Relaxed surfaces of NaAu2Tl (Cmcm)

Miller indices refer to the conventional cell with roughly a = 4.2 Å, b = 16.2 Å, c = 5.7 Å. A slab's termination, or an adsorbate's site, needn't be the most stable one. Unless it was free, the lattice is the bulk crystal's, which may come from another functional.

A (010) slab (8 Au, 4 Na and 4 Tl atoms), relaxed in r2SCAN:
16
Lattice="4.1968 0 0 0 5.7041 0 0 0 29.3575" pbc="T T F"
Tl 0 4.278 7.421
Na 2.098 1.426 8.648
Au 2.098 4.278 9.361
Au 0 0.006 10.562
Au 0 2.846 10.562
Au 2.098 1.426 11.774
Na 2.098 4.278 12.45
Tl 0 1.426 13.738
Tl 2.098 4.278 15.619
Na 0 1.426 16.907
Au 0 4.278 17.584
Au 2.098 2.858 18.796
Au 2.098 5.699 18.796
Au 0 1.426 19.997
Na 0 4.278 20.71
Tl 2.098 1.426 21.937
